Relaxed structures: Mo on CdZnTe2(001)

The contact is strained to fit the semiconductor's face, in one or more orientations, and the learned potential PET-MAD chose the terminations. DFT then relaxed each cell, with the semiconductor's middle held.

A periodic cell with two interfaces (Cd7Mo32Te18Zn9), relaxed in r2SCAN:
66
Lattice="4.4678 4.4678 0 -4.4678 4.4678 0 -1.9624 0.1062 38.9548" pbc="T T T"
Te -2.234 4.468 0
Te 2.234 4.468 0
Cd -2.234 2.234 1.724
Cd -2.234 6.702 1.724
Te 0 2.234 3.447
Te 0 6.702 3.447
Zn -4.468 4.468 4.912
Zn 0 4.468 4.912
Te -2.234 4.468 6.376
Te 2.234 4.468 6.376
Cd -2.165 2.245 8.104
Cd -2.296 6.712 8.104
Te 0.003 1.92 9.828
Te 0.003 6.775 9.874
Zn 0.011 4.319 10.526
Te -2.214 4.576 12.465
Te 2.221 4.575 12.462
Zn 0.007 6.837 12.659
Mo 0.005 4.536 14.242
Mo -2.267 6.804 14.245
Mo -2.192 2.334 14.251
Mo -4.465 4.613 14.257
Mo 0.004 2.339 15.723
Mo -2.242 4.57 15.717
Mo 2.248 4.573 15.718
Mo 0.001 6.801 15.677
Mo -2.232 2.34 17.318
Mo -4.468 4.573 17.316
Mo 0 4.57 17.307
Mo -2.232 6.807 17.312
Mo 0.001 6.805 18.839
Mo -0.002 2.336 18.872
Mo -2.234 4.57 18.851
Mo 2.234 4.572 18.851
Mo -2.235 2.337 20.481
Mo -4.467 4.571 20.474
Mo 0.001 4.572 20.469
Mo -2.23 6.805 20.452
Mo 0 2.337 22.016
Mo -2.235 4.57 22.009
Mo 2.231 4.57 22.009
Mo -0.003 6.803 22
Mo -2.23 2.337 23.642
Mo -4.47 4.564 23.603
Mo -0.002 4.577 23.605
Mo -2.239 6.805 23.601
Mo 0.033 2.331 25.091
Mo 2.238 4.542 25.071
Mo -2.24 4.598 25.07
Mo -0.042 6.81 25.06
Zn -2.265 2.336 26.695
Te -0.012 4.59 26.839
Te -4.479 4.551 26.852
Cd 0.386 2.336 28.88
Te -2.231 2.34 29.547
Te -1.559 6.807 29.684
Zn 2.492 4.526 31.105
Zn -1.975 4.622 31.106
Te -4.196 4.574 32.579
Te 0.272 4.574 32.579
Cd 0.272 2.34 34.302
Cd 0.272 6.808 34.302
Te -1.962 2.34 36.026
Te -1.962 6.808 36.026
Zn -1.962 4.574 37.49
Zn 2.505 4.574 37.49

A periodic cell with two interfaces (Cd11Mo56Te29Zn12), relaxed in r2SCAN:
108
Lattice="4.4678 4.4678 0 -8.9355 4.4678 0 1.9453 -4.1676 42.5375" pbc="T T T"
Te -6.702 4.468 0
Te -2.234 4.468 0
Te 2.234 4.468 0
Cd -2.234 2.234 1.724
Cd 2.234 2.234 1.724
Cd -2.234 6.702 1.724
Te -4.468 2.234 3.447
Te 0 2.234 3.447
Te -4.468 6.702 3.447
Zn 0 0 4.912
Zn -4.468 4.468 4.912
Zn 0 4.468 4.912
Te -6.702 4.468 6.376
Te -2.234 4.468 6.376
Te 2.234 4.468 6.376
Cd -2.251 2.227 8.028
Cd -2.376 6.677 8.098
Cd 2.344 2.189 8.194
Te -4.508 2.679 9.586
Te -0.069 2.253 9.949
Te -4.453 6.947 9.969
Zn 0.043 4.743 10.157
Zn -4.57 6.656 12.602
Zn -0.059 2.094 12.661
Te 2.26 4.303 12.665
Te -6.889 4.568 12.673
Te -3.384 3.301 12.905
Te -1.246 5.554 12.89
Mo -1.794 1.637 14.799
Mo -7.298 2.741 14.789
Mo 0.466 3.903 14.799
Mo -5.08 4.941 14.797
Mo 0.964 1.138 14.972
Mo 3.34 3.213 14.954
Mo -4.548 2.185 15.055
Mo -2.303 4.422 15.078
Mo -0.08 -0.057 16.978
Mo -2.877 0.509 16.995
Mo 2.157 2.183 16.985
Mo -6.215 3.856 16.991
Mo -3.964 6.079 17.044
Mo -0.657 2.756 17.055
Mo -3.43 3.302 17.136
Mo -1.202 5.535 17.139
Mo 1.039 1.063 19.199
Mo -1.726 1.605 19.191
Mo -4.543 2.174 19.235
Mo -7.365 2.764 19.185
Mo 3.268 3.303 19.198
Mo 0.511 3.837 19.196
Mo -2.308 4.412 19.24
Mo -5.133 5 19.195
Mo -0.083 -0.047 21.364
Mo -2.863 0.502 21.377
Mo 2.149 2.184 21.379
Mo -0.63 2.744 21.361
Mo -3.413 3.304 21.385
Mo -6.228 3.854 21.363
Mo -1.189 5.546 21.375
Mo -3.995 6.089 21.353
Mo 1.597 -1.714 23.509
Mo -1.21 -1.148 23.547
Mo 3.828 0.515 23.493
Mo -1.744 1.622 23.543
Mo -4.518 2.169 23.538
Mo 0.486 3.862 23.546
Mo -2.279 4.392 23.536
Mo 1.011 1.095 23.55
Mo 2.72 -0.606 25.606
Mo 4.95 1.626 25.604
Mo 2.197 2.166 25.695
Mo -3.46 3.337 25.669
Mo -0.073 -0.04 25.763
Mo -2.869 0.511 25.762
Mo -5.649 1.069 25.764
Mo -0.637 2.745 25.767
Mo 1.589 -1.719 27.688
Mo 3.84 0.504 27.684
Mo -1.872 1.758 27.782
Mo 0.587 3.767 27.806
Mo -1.14 -1.182 27.921
Mo 1.074 1.026 27.945
Mo -4.542 2.206 27.888
Mo -2.343 4.447 27.927
Te 2.69 -0.556 29.863
Te 5.014 1.53 29.87
Te -4.978 0.423 30.011
Te -0.845 0.682 30.012
Cd 1.619 2.677 30.421
Cd -4.74 2.39 32.776
Te 2.097 2.539 33.154
Te -2.131 2.579 33.163
Te 1.598 -1.962 33.301
Zn -2.486 0.322 34.613
Zn 1.92 0.32 34.649
Zn -2.53 4.722 34.729
Te -4.756 0.3 36.161
Te -0.289 0.3 36.161
Te 4.179 0.3 36.161
Cd -0.289 -1.934 37.885
Cd -4.756 2.534 37.885
Cd -0.289 2.534 37.885
Te 1.945 -1.934 39.608
Te -2.522 2.534 39.608
Te 1.945 2.534 39.608
Zn -2.522 0.3 41.073
Zn 1.945 0.3 41.073
Zn -2.522 4.768 41.073
